Relaxed structures from a DFT study of interstitial H in amorphous In-Zn oxide (In:Zn = 2:1)

They can include metastable forms and reference structures, such as a clean host or a free molecule. Learned potentials proposed many of the starting structures, and made any amorphous part.

A periodic cell (HIn48O96Zn24, charge +1), relaxed in r2SCAN:
169
Lattice="13.0828 0 0 0 13.0828 0 0 0 13.0828" pbc="T T T"
Zn 9.688 3.647 0.118
O 10.505 1.829 0.375
O 5.917 8.096 0.424
O 0.341 2.906 0.535
O 0.029 7.819 0.55
O 4.594 11.379 0.541
O 5.511 1.2 0.636
O 3.077 3.269 0.838
O 11.05 4.917 0.844
O 0.275 11.135 0.893
O 2.863 9.063 0.972
In 6.123 10.12 0.977
O 8.222 12.978 0.984
O 2.369 0.268 1.086
O 8.126 3.029 1.192
O 5.39 5.394 1.232
O 8.113 9.59 1.174
O 10.674 10.764 1.201
O 10.426 7.787 1.307
Zn 4.228 13.052 1.49
Zn 1.791 1.984 1.612
O 8.02 6.387 1.618
O 1.179 5.337 1.811
In 3.37 5.15 1.962
Zn 1.699 11.844 1.993
In 7.059 1.238 2.073
In 7.042 4.473 2.143
In 12.685 4 2.213
Zn 10.132 1.581 2.287
Zn 0.214 7.082 2.32
In 10.051 6.05 2.389
In 5.862 7.306 2.365
In 11.975 11.557 2.494
In 9.737 9.395 2.551
O 11.09 3.08 3.04
O 3.89 6.96 3.024
In 2.872 8.733 3.077
O 5.913 9.51 3.125
O 2.921 10.938 3.181
O 5.182 13.03 3.237
O 11.134 0.163 3.333
O 0.93 2.313 3.371
O 12.04 5.916 3.396
O 6.269 2.772 3.451
O 0.907 8.319 3.638
O 8.622 1.177 3.67
O 3.616 3.976 3.672
O 8.698 10.903 3.702
O 0.531 11.976 3.714
O 6.357 5.796 3.816
O 9.051 4.874 3.851
O 11.377 9.93 3.928
H 2.469 11.274 3.989
O 9.064 8.056 4.122
In 4.785 11.175 4.292
In 12.916 0.83 4.417
Zn 4.74 1.366 4.461
Zn 0.17 9.89 4.485
Zn 2.218 3.107 4.649
In 9.524 12.527 4.593
In 7.469 9.663 4.793
In 10.47 3.694 4.887
In 8.023 6.383 4.873
In 4.971 4.708 4.964
O 3.696 9.254 5.039
In 7.523 2.306 5.1
In 13.014 6.179 5.239
Zn 10.483 8.89 5.388
O 11.612 2.024 5.604
O 1.199 4.352 5.728
O 3.333 11.962 5.666
O 3.514 2.079 5.82
O 6.724 7.904 5.814
O 6.17 10.943 5.819
O 6.064 1.131 5.967
O 6.432 3.897 6.231
O 11.625 4.815 6.229
In 4.675 7.874 6.246
O 9.109 2.861 6.348
O 11.642 7.672 6.304
O 0.588 10.303 6.319
O 10.961 12.265 6.298
O 0.722 0.677 6.374
O 4.114 5.915 6.397
O 1.317 7.063 6.45
O 8.971 9.609 6.508
O 8.462 12.883 6.453
In 2.689 10.251 6.741
O 8.688 6.074 6.78
In 12.933 3.139 6.876
Zn 12.821 12.034 6.914
In 2.725 0.387 6.963
In 10.257 1.14 7.134
Zn 0.15 8.461 7.173
In 6.407 12.503 7.165
In 2.283 5.463 7.417
In 5.268 2.437 7.531
In 8.044 8.026 7.599
In 10.843 6.159 7.716
In 9.4 11.337 7.703
In 8.031 4.259 7.756
O 3.735 8.809 7.797
O 4.672 0.367 8.131
O 11.698 2.132 8.337
O 1.099 3.86 8.427
O 2.493 11.555 8.404
O 4.004 3.819 8.481
O 7.094 2.549 8.631
O 9.939 4.504 8.77
O 6.441 8.448 8.795
O 0.857 8.943 8.845
O 9.841 0.078 8.915
O 12.56 6.153 8.898
O 9.552 7.362 8.886
O 7.347 11.601 8.907
O 12.745 12.241 8.883
O 2.066 1.055 9.062
Zn 2.52 2.863 9.323
O 10.284 10.325 9.26
O 2.623 6.335 9.376
In 0.035 1.173 9.587
O 7.354 5.209 9.637
In 0.983 10.75 9.746
In 3.727 8.245 9.769
Zn 10.646 3.074 9.866
Zn 13.021 4.571 9.89
In 3.547 12.688 9.874
Zn 8.24 13.022 10.044
Zn 6.813 6.994 10.139
In 0.67 7.356 10.186
In 4.122 4.971 10.283
In 6.65 10.035 10.31
In 11.146 11.939 10.345
Zn 9.199 5.45 10.369
In 10.086 8.576 10.422
O 4.562 10.052 10.618
O 12.388 2.957 10.736
In 7.207 3.125 10.652
O 4.979 6.808 10.814
O 2.747 3.524 11.142
O 7.774 8.381 11.126
O 12.01 8.046 11.2
O 4.539 0.663 11.274
O 7.46 1.143 11.333
O 9.244 3.5 11.256
O 2.201 8.589 11.27
O 12.623 10.764 11.313
O 2.204 11.677 11.286
O 12.594 0.392 11.466
O 5.479 3.841 11.494
O 9.575 12.499 11.542
O 0.312 5.618 11.584
O 9.712 6.543 11.816
O 6.929 11.174 12.113
O 9.963 9.529 12.216
Zn 6.093 12.979 12.241
In 4.277 2.408 12.427
In 3.328 10.234 12.37
Zn 0.612 12.194 12.376
Zn 12.159 1.996 12.482
Zn 8.98 1.02 12.595
In 11.684 6.473 12.613
In 1.604 4.414 12.72
Zn 4.915 6.572 12.76
In 12.006 9.549 12.918
O 3.016 6.054 12.988
In 8.926 11.207 13.046
Zn 1.934 7.668 13.064
In 8.485 7.817 13.078

A periodic cell (HIn48O96Zn24, charge +1), relaxed in HSE06:
169
Lattice="13.0828 0 0 0 13.0828 0 0 0 13.0828" pbc="T T T"
In 8.525 7.813 0.008
Zn 9.687 3.653 0.113
O 10.512 1.842 0.371
O 0.353 2.926 0.527
O 5.877 8.102 0.456
O 4.621 11.36 0.525
O 5.519 1.199 0.637
O -0.001 7.824 0.552
O 3.089 3.278 0.829
O 11.06 4.931 0.841
O 0.24 11.158 0.892
O 2.828 9.1 0.959
In 6.131 10.107 0.986
O 8.222 12.981 0.973
O 2.384 0.264 1.115
O 8.127 3.054 1.2
O 5.382 5.396 1.247
O 8.112 9.591 1.165
O 10.66 10.756 1.21
O 10.399 7.79 1.343
Zn 4.248 13.028 1.49
Zn 1.798 1.988 1.602
O 8.025 6.373 1.608
O 1.178 5.332 1.824
In 7.082 1.264 2.049
In 3.365 5.161 1.975
Zn 1.682 11.838 1.994
In 7.029 4.485 2.135
In 12.69 4.005 2.203
Zn 10.157 1.591 2.292
Zn 0.212 7.089 2.329
In 10.056 6.036 2.38
In 5.856 7.305 2.373
In 11.952 11.558 2.497
In 9.722 9.402 2.562
O 11.1 3.102 3.046
O 3.888 6.984 3.007
In 2.876 8.748 3.063
O 5.923 9.512 3.134
O 2.922 10.94 3.184
O 5.173 13.003 3.25
O 11.134 0.163 3.347
O 0.931 2.304 3.368
O 6.295 2.771 3.437
O 12.046 5.922 3.401
O 0.923 8.355 3.605
O 8.621 1.177 3.67
O 3.621 4.014 3.691
O 8.703 10.902 3.728
O 0.51 11.975 3.701
O 6.37 5.807 3.822
O 9.088 4.915 3.878
O 11.374 9.93 3.925
H 2.475 11.274 3.988
O 9.029 8.088 4.14
In 4.783 11.163 4.297
In 12.924 0.832 4.416
Zn 4.747 1.333 4.472
Zn 0.176 9.908 4.471
Zn 2.219 3.117 4.645
In 9.512 12.535 4.595
In 7.466 9.668 4.809
In 10.468 3.688 4.89
In 8.028 6.403 4.877
In 4.983 4.727 4.973
O 3.696 9.253 5.043
In 7.517 2.3 5.094
In 12.977 6.16 5.25
Zn 10.474 8.898 5.39
O 11.629 2.032 5.607
O 1.176 4.345 5.728
O 3.344 11.947 5.68
O 3.504 2.055 5.802
O 6.713 7.914 5.831
O 6.17 10.954 5.816
O 6.074 1.13 5.98
O 6.425 3.887 6.225
O 11.602 4.815 6.24
In 4.669 7.883 6.246
O 0.73 0.629 6.349
O 9.106 2.846 6.33
O 11.622 7.663 6.31
O 0.607 10.291 6.315
O 10.95 12.268 6.3
O 4.101 5.929 6.385
O 1.284 7.043 6.434
O 8.964 9.613 6.527
O 8.462 12.875 6.456
O 8.663 6.081 6.787
In 2.699 10.255 6.753
In 2.724 0.384 6.941
In 12.911 3.166 6.883
Zn 12.821 12.021 6.911
In 10.263 1.13 7.126
Zn 0.15 8.462 7.159
In 6.406 12.496 7.167
In 2.27 5.479 7.399
In 5.28 2.428 7.532
In 8.047 8.029 7.603
In 10.838 6.168 7.731
In 9.395 11.34 7.706
In 8.03 4.265 7.752
O 3.732 8.802 7.804
O 4.663 0.375 8.124
O 11.702 2.122 8.322
O 1.097 3.88 8.408
O 2.502 11.558 8.417
O 4.022 3.79 8.481
O 7.096 2.569 8.623
O 9.933 4.508 8.758
O 6.475 8.45 8.816
O 0.829 8.949 8.846
O 9.85 0.07 8.907
O 12.544 6.155 8.916
O 9.555 7.374 8.889
O 7.336 11.594 8.905
O 12.747 12.228 8.889
O 2.039 1.074 9.046
Zn 2.505 2.882 9.316
O 10.255 10.327 9.272
O 2.635 6.318 9.351
In 0.015 1.161 9.578
O 7.359 5.208 9.636
In 0.991 10.745 9.742
In 3.722 8.21 9.771
Zn 10.643 3.082 9.853
Zn 13.048 4.575 9.9
In 3.506 12.748 9.866
Zn 8.253 12.989 10.049
Zn 6.807 6.991 10.156
In 0.656 7.366 10.177
In 4.141 4.946 10.257
In 6.66 10.014 10.326
In 11.151 11.92 10.336
Zn 9.193 5.447 10.374
In 10.09 8.574 10.429
In 7.217 3.113 10.64
O 12.382 2.952 10.713
O 4.591 9.949 10.659
O 4.969 6.769 10.813
O 2.754 3.544 11.139
O 9.237 3.503 11.25
O 12.009 8.048 11.201
O 7.778 8.363 11.161
O 4.516 0.664 11.283
O 7.477 1.138 11.317
O 2.191 8.564 11.25
O 12.628 10.758 11.306
O 2.221 11.656 11.274
O 12.61 0.394 11.456
O 5.485 3.808 11.469
O 9.599 12.481 11.543
O 0.326 5.624 11.591
O 9.735 6.537 11.821
O 6.948 11.178 12.093
O 9.975 9.524 12.22
Zn 6.101 12.987 12.232
In 4.288 2.41 12.432
In 3.353 10.222 12.357
Zn 0.618 12.181 12.359
Zn 12.174 2.004 12.471
Zn 9.001 1.002 12.587
In 11.7 6.473 12.603
In 1.625 4.428 12.725
Zn 4.893 6.585 12.77
In 12.004 9.56 12.916
O 3.001 6.071 13.027
In 8.926 11.2 13.041
Zn 1.915 7.689 13.06

A periodic cell (HIn48O96Zn24, charge +1), relaxed in r2SCAN:
169
Lattice="13.0828 0 0 0 13.0828 0 0 0 13.0828" pbc="T T T"
In 8.3 7.709 0.011
Zn 9.71 3.735 0.154
O 4.992 11.422 0.253
O 10.542 1.936 0.436
O 6.069 7.94 0.405
O 5.455 1.18 0.639
O 0.343 2.981 0.627
O 0.088 7.865 0.58
O 3.257 8.882 0.835
O 3.062 3.242 0.886
O 8.11 9.688 0.944
O 8.159 12.996 0.93
O 11.035 4.995 0.955
O 0.402 11.05 0.999
O 2.312 0.142 1.088
O 10.335 7.865 1.137
In 6.053 9.949 1.158
O 10.683 10.782 1.15
O 8.2 2.949 1.257
O 5.405 5.273 1.288
Zn 4.219 12.893 1.431
Zn 1.78 1.91 1.581
O 8.032 6.305 1.655
O 1.228 5.362 1.925
In 3.382 5.076 2.039
In 6.968 1.169 2.102
In 7.114 4.381 2.217
Zn 10.037 1.647 2.289
In 12.666 4.077 2.253
Zn 1.803 11.75 2.279
Zn 0.365 7.137 2.361
In 5.881 7.134 2.381
In 9.683 9.451 2.449
In 10.065 6.233 2.474
In 12.013 11.539 2.456
O 3.447 10.889 2.694
In 3.059 8.819 3.007
O 3.897 6.903 3.095
O 6.03 9.17 3.104
O 5.087 0.136 3.231
O 11.306 2.874 3.212
O 11.055 0.111 3.278
O 1.011 2.303 3.377
O 12.073 6 3.405
O 6.312 2.754 3.492
O 1.058 8.493 3.522
O 8.595 1.145 3.653
O 8.614 10.845 3.658
O 0.513 12.022 3.736
O 3.687 3.826 3.76
O 9.116 4.837 3.829
O 6.407 5.701 3.865
O 9.259 7.872 3.948
O 11.372 9.928 3.869
In 12.716 1.015 4.249
Zn 4.647 1.694 4.346
Zn 0.208 9.936 4.439
In 4.502 11.453 4.353
In 9.476 12.475 4.549
Zn 2.145 3.144 4.734
In 7.317 9.697 4.773
In 10.436 3.635 4.92
In 8.069 6.372 4.851
In 4.972 4.756 5.036
O 3.649 9.352 5.048
In 7.502 2.162 5.174
In 12.957 6.19 5.285
Zn 10.477 8.874 5.292
H 1.164 12.636 5.463
O 6.043 11.059 5.666
O 11.677 2.02 5.772
O 1.111 4.366 5.808
O 6.702 7.894 5.761
O 3.106 12.002 5.751
O 5.891 1.157 5.943
O 3.393 2.117 5.921
O 0.734 0.196 6.074
O 11.525 4.854 6.243
In 4.63 7.931 6.193
O 6.406 3.868 6.267
O 11.573 7.675 6.324
O 0.494 10.249 6.325
O 10.843 12.213 6.299
O 8.382 12.997 6.336
O 9.091 2.822 6.367
O 4.071 5.969 6.412
O 8.9 9.568 6.365
O 1.248 7.076 6.5
O 8.66 6.066 6.772
In 2.583 10.236 6.79
Zn 12.617 11.849 7.02
In 2.718 0.442 7.064
In 12.765 3.316 7.065
In 6.342 12.543 7.103
In 10.195 1.08 7.202
Zn 0.052 8.47 7.227
In 2.257 5.486 7.456
In 5.202 2.47 7.558
In 8.028 8.021 7.553
In 9.271 11.288 7.644
In 7.992 4.252 7.763
In 10.775 6.189 7.751
O 3.698 8.809 7.789
O 4.645 0.394 8.17
O 11.633 2.067 8.434
O 3.903 3.844 8.495
O 1.014 3.948 8.529
O 2.474 11.567 8.464
O 7.027 2.573 8.646
O 7.303 11.463 8.621
O 9.908 4.475 8.766
O 6.427 8.39 8.755
O 9.452 7.314 8.925
O 0.792 8.991 8.875
O 9.708 13.01 8.901
O 1.957 1.092 8.999
O 12.457 6.179 8.984
O 10.287 10.152 9.048
O 12.66 12.213 8.953
Zn 2.413 2.886 9.38
O 2.584 6.356 9.403
O 7.327 5.216 9.645
In 13.02 1.108 9.744
In 3.729 8.219 9.758
In 1.031 10.777 9.841
Zn 10.561 3.075 9.943
In 3.519 12.769 9.905
Zn 12.92 4.605 10.019
Zn 6.799 7.009 10.144
In 0.633 7.391 10.213
In 6.69 10.046 10.154
Zn 8.259 12.924 10.217
In 4.079 4.978 10.301
Zn 9.175 5.475 10.367
In 11.033 11.625 10.365
In 10.023 8.534 10.46
O 4.655 9.949 10.592
In 7.167 3.169 10.665
O 12.271 2.976 10.814
O 4.973 6.795 10.832
O 7.81 8.429 11.115
O 4.554 0.776 11.232
O 2.715 3.54 11.175
O 2.189 8.604 11.25
O 9.196 3.606 11.323
O 11.992 8.117 11.258
O 2.372 11.652 11.336
O 7.49 1.244 11.365
O 12.772 10.955 11.403
O 5.453 3.909 11.54
O 7.296 11.555 11.475
O 9.878 12.793 11.618
O 0.133 0.64 11.715
O 0.28 5.664 11.662
O 9.694 6.605 11.812
O 10.199 10.036 11.837
Zn 6.105 13.016 12.204
In 3.493 10.197 12.33
In 4.28 2.443 12.466
Zn 8.977 1.17 12.644
Zn 12.197 1.99 12.575
Zn 0.945 12.294 12.625
In 11.657 6.57 12.701
In 1.595 4.427 12.764
Zn 4.922 6.47 12.782
In 12.104 9.658 12.895
In 8.96 11.348 12.925
O 3.027 6.011 13.025
Zn 1.984 7.672 13.041

A periodic cell (HIn48O96Zn24, charge +1), relaxed in HSE06:
169
Lattice="13.0828 0 0 0 13.0828 0 0 0 13.0828" pbc="T T T"
In 8.302 7.705 0.028
Zn 9.692 3.735 0.163
O 4.999 11.397 0.271
O 10.537 1.943 0.429
O 6.068 7.944 0.424
O 5.461 1.184 0.642
O 0.347 3.004 0.614
O 0.054 7.88 0.583
O 3.218 8.919 0.82
O 3.069 3.26 0.871
O 8.115 9.689 0.944
O 8.159 12.995 0.918
O 11.027 5.01 0.957
O 0.366 11.083 0.994
O 2.324 0.153 1.092
O 10.303 7.852 1.163
In 6.072 9.943 1.165
O 10.675 10.772 1.163
O 8.178 2.971 1.273
O 5.391 5.286 1.297
Zn 4.23 12.887 1.433
Zn 1.786 1.928 1.576
O 8.021 6.294 1.662
O 1.211 5.366 1.928
In 3.366 5.107 2.04
In 6.983 1.181 2.086
In 12.653 4.09 2.23
In 7.075 4.388 2.212
Zn 10.058 1.647 2.295
Zn 1.786 11.764 2.263
Zn 0.345 7.147 2.368
In 5.883 7.138 2.391
In 10.049 6.223 2.484
In 9.68 9.446 2.455
In 11.995 11.535 2.466
O 3.418 10.89 2.723
In 3.051 8.832 3
O 3.9 6.942 3.058
O 6.061 9.171 3.102
O 5.102 0.104 3.237
O 11.302 2.905 3.207
O 11.059 0.113 3.293
O 1.007 2.283 3.377
O 12.066 6.005 3.414
O 6.304 2.741 3.492
O 1.064 8.515 3.498
O 8.587 1.14 3.651
O 8.636 10.829 3.686
O 0.497 12.027 3.731
O 3.667 3.909 3.765
O 9.131 4.856 3.863
O 6.404 5.704 3.875
O 11.379 9.918 3.865
O 9.244 7.871 3.954
In 12.73 1.001 4.255
Zn 4.678 1.635 4.374
Zn 0.215 9.943 4.438
In 4.498 11.436 4.356
In 9.471 12.478 4.551
Zn 2.151 3.152 4.712
In 7.321 9.698 4.785
In 10.446 3.634 4.924
In 8.063 6.377 4.859
In 4.975 4.754 5.05
O 3.657 9.345 5.061
In 7.507 2.181 5.158
In 12.929 6.165 5.293
Zn 10.47 8.865 5.289
H 1.177 12.624 5.463
O 6.046 11.065 5.655
O 11.693 2.021 5.76
O 1.1 4.355 5.806
O 6.698 7.904 5.772
O 3.141 11.999 5.777
O 3.406 2.093 5.876
O 5.935 1.162 5.973
O 0.758 0.185 6.072
In 4.632 7.933 6.205
O 6.41 3.867 6.268
O 11.518 4.843 6.26
O 11.567 7.662 6.328
O 0.524 10.247 6.327
O 10.85 12.219 6.3
O 8.394 12.956 6.336
O 9.098 2.804 6.35
O 4.064 5.977 6.406
O 8.899 9.569 6.38
O 1.227 7.056 6.475
O 8.647 6.072 6.777
In 2.607 10.246 6.802
Zn 12.628 11.848 7.017
In 2.736 0.455 7.051
In 12.769 3.314 7.059
In 6.35 12.528 7.097
In 10.207 1.071 7.19
Zn 0.068 8.465 7.211
In 2.243 5.502 7.438
In 5.244 2.459 7.576
In 8.046 8.023 7.556
In 9.269 11.297 7.649
In 8.002 4.263 7.765
In 10.784 6.192 7.765
O 3.697 8.803 7.799
O 4.644 0.401 8.167
O 11.648 2.058 8.412
O 3.938 3.805 8.498
O 1.023 3.954 8.506
O 2.482 11.565 8.479
O 7.055 2.594 8.649
O 7.294 11.472 8.628
O 9.908 4.483 8.762
O 6.466 8.403 8.759
O 9.47 7.326 8.925
O 0.759 8.992 8.882
O 9.71 13.02 8.885
O 1.948 1.1 8.982
O 12.463 6.177 8.989
O 12.66 12.204 8.958
O 10.241 10.167 9.076
Zn 2.415 2.897 9.368
O 2.601 6.332 9.377
O 7.334 5.222 9.644
In 13.013 1.099 9.729
In 3.709 8.19 9.763
In 1.035 10.769 9.835
Zn 10.564 3.082 9.93
In 3.488 12.803 9.899
Zn 12.958 4.607 10.022
Zn 6.788 7.015 10.146
In 0.603 7.403 10.216
In 6.692 10.039 10.161
Zn 8.258 12.908 10.207
In 4.097 4.956 10.277
Zn 9.171 5.477 10.374
In 11.04 11.61 10.367
In 10.006 8.536 10.476
O 4.674 9.872 10.619
In 7.183 3.167 10.663
O 12.275 2.972 10.784
O 4.962 6.767 10.828
O 7.811 8.424 11.135
O 2.716 3.561 11.168
O 2.172 8.579 11.227
O 4.523 0.763 11.251
O 7.497 1.242 11.349
O 9.194 3.608 11.32
O 11.97 8.111 11.263
O 2.381 11.635 11.325
O 12.775 10.934 11.388
O 5.455 3.873 11.512
O 7.292 11.543 11.475
O 9.872 12.763 11.603
O 0.101 0.628 11.693
O 0.276 5.673 11.672
O 9.687 6.607 11.827
O 10.206 10.03 11.851
Zn 6.112 13.026 12.199
In 3.513 10.198 12.319
In 4.284 2.444 12.467
Zn 8.991 1.146 12.629
Zn 12.205 2.011 12.559
Zn 0.943 12.295 12.604
In 11.647 6.579 12.707
In 1.608 4.444 12.763
Zn 4.897 6.5 12.79
In 12.099 9.671 12.894
In 8.958 11.338 12.92
Zn 1.96 7.695 13.037
O 3.009 6.033 13.054

A periodic cell (HIn48O96Zn24, charge +1), relaxed in r2SCAN:
169
Lattice="13.0828 0 0 0 13.0828 0 0 0 13.0828" pbc="T T T"
Zn 9.761 3.74 0.112
O 10.555 1.91 0.397
O 6.074 7.957 0.384
O 4.998 11.461 0.441
O 0.358 2.979 0.639
O 0.082 7.86 0.582
O 8.085 12.98 0.695
O 5.461 1.16 0.79
O 8.152 9.685 0.834
O 3.062 3.219 0.908
O 11.069 5.015 0.904
O 3.195 8.842 0.892
O 10.339 7.878 1.045
O 10.698 10.791 1.038
O 0.429 11.027 1.001
O 2.3 0.119 1.139
O 8.17 3.075 1.1
In 6.128 9.962 1.181
O 5.401 5.287 1.26
Zn 1.764 1.888 1.629
O 8.052 6.324 1.603
Zn 4.231 12.932 1.65
In 7.217 1.324 1.916
O 1.257 5.394 1.912
In 3.395 5.038 2.023
In 7.13 4.435 2.206
Zn 10.246 1.657 2.288
In 12.727 4.109 2.281
Zn 1.833 11.703 2.304
In 10.096 6.232 2.422
In 5.857 7.149 2.358
Zn 0.316 7.16 2.372
In 9.671 9.466 2.368
In 12.029 11.572 2.373
O 3.284 10.693 2.95
O 11.208 3.09 3.11
O 3.897 6.814 3.124
O 6.085 9.135 3.086
O 11.175 0.154 3.247
In 2.989 8.668 3.163
O 0.985 2.305 3.423
O 6.354 2.685 3.364
O 12.082 6.05 3.446
O 4.412 0.042 3.572
O 8.679 1.158 3.56
O 8.591 10.894 3.577
O 0.961 8.384 3.732
O 3.771 3.841 3.79
O 9.076 4.863 3.781
O 6.408 5.728 3.832
O 11.317 9.974 3.761
O 0.506 11.957 3.785
O 9.319 7.86 3.851
Zn 4.645 1.779 4.298
In 12.882 0.86 4.418
Zn 0.122 10.006 4.435
In 9.558 12.487 4.479
Zn 2.181 3.179 4.715
In 7.253 9.832 4.737
In 8.08 6.424 4.785
In 4.04 11.344 4.751
In 10.438 3.713 4.901
In 7.504 2.195 5.074
In 4.911 4.979 5.067
Zn 10.487 8.843 5.17
O 3.521 9.121 5.263
In 12.985 6.333 5.359
O 11.554 2.038 5.621
O 6.779 7.964 5.708
O 1.201 4.435 5.801
O 5.867 10.982 5.756
O 5.95 1.152 5.893
O 3.441 2.199 5.965
O 6.359 3.897 6.18
O 11.636 4.831 6.218
O 10.954 12.287 6.211
O 9.053 2.828 6.316
O 8.929 9.609 6.271
O 8.413 12.893 6.273
O 0.643 0.802 6.404
O 11.493 7.734 6.392
O 0.151 10.238 6.357
O 2.81 11.664 6.367
O 4.182 6.129 6.563
O 1.328 7.1 6.591
In 4.878 8.128 6.592
O 8.666 6.048 6.705
In 1.917 9.124 6.793
In 12.911 3.098 6.911
In 2.66 0.528 6.966
Zn 12.828 12.103 6.951
In 10.213 1.091 7.121
In 6.351 12.541 7.081
In 5.177 2.479 7.467
In 2.337 5.444 7.472
In 8.111 8.037 7.462
In 9.363 11.278 7.53
In 7.942 4.24 7.689
In 10.773 6.083 7.698
Zn 12.078 9.175 7.671
H 2.985 11.275 7.913
O 3.566 8.761 8.002
O 4.641 0.406 8.129
O 11.65 2.018 8.381
O 1.004 3.878 8.479
O 3.888 3.86 8.486
O 6.987 2.568 8.588
O 6.384 8.357 8.565
O 7.374 11.406 8.589
O 9.859 4.427 8.713
O 0.648 9.009 8.729
O 9.486 7.329 8.832
O 10.648 10.031 8.757
O 9.785 12.908 8.824
O 2.875 11.246 8.907
O 12.848 12.157 8.943
O 2.035 1.023 9.042
O 12.36 6.122 9.031
Zn 2.408 2.863 9.36
O 2.536 6.301 9.471
O 7.332 5.19 9.598
In 13.065 1.073 9.713
Zn 10.592 3.034 9.849
In 3.709 8.154 9.934
Zn 12.933 4.543 9.972
Zn 6.79 6.98 10.022
In 1.181 10.617 9.991
In 3.58 12.88 9.982
In 0.615 7.337 10.088
In 6.668 10.01 10.118
Zn 8.271 12.842 10.125
In 11.153 11.599 10.248
In 4.078 4.909 10.334
Zn 9.174 5.394 10.342
In 10.062 8.445 10.413
In 7.172 3.12 10.61
O 12.279 2.925 10.774
O 5.016 6.711 10.815
O 4.761 9.721 10.864
O 7.818 8.388 10.988
O 2.731 3.456 11.188
O 12.024 8.106 11.22
O 2.044 8.67 11.188
O 4.679 0.76 11.333
O 7.548 1.195 11.267
O 9.229 3.545 11.271
O 12.812 10.937 11.404
O 7.294 11.512 11.427
O 5.483 3.849 11.547
O 2.453 11.677 11.469
O 9.944 12.754 11.491
O 0.286 5.625 11.627
O 10.216 10.065 11.616
O 0.14 0.616 11.704
O 9.704 6.593 11.732
Zn 6.227 13 12.327
Zn 9.097 1.162 12.461
In 4.327 2.414 12.538
In 3.538 10.246 12.492
Zn 12.24 1.996 12.553
In 11.686 6.548 12.649
In 1.603 4.406 12.738
Zn 1.001 12.333 12.667
Zn 4.935 6.473 12.77
In 9.004 11.326 12.79
O 3.027 6.009 12.946
In 12.119 9.638 12.857
Zn 1.963 7.669 13.015
In 8.287 7.679 13.024
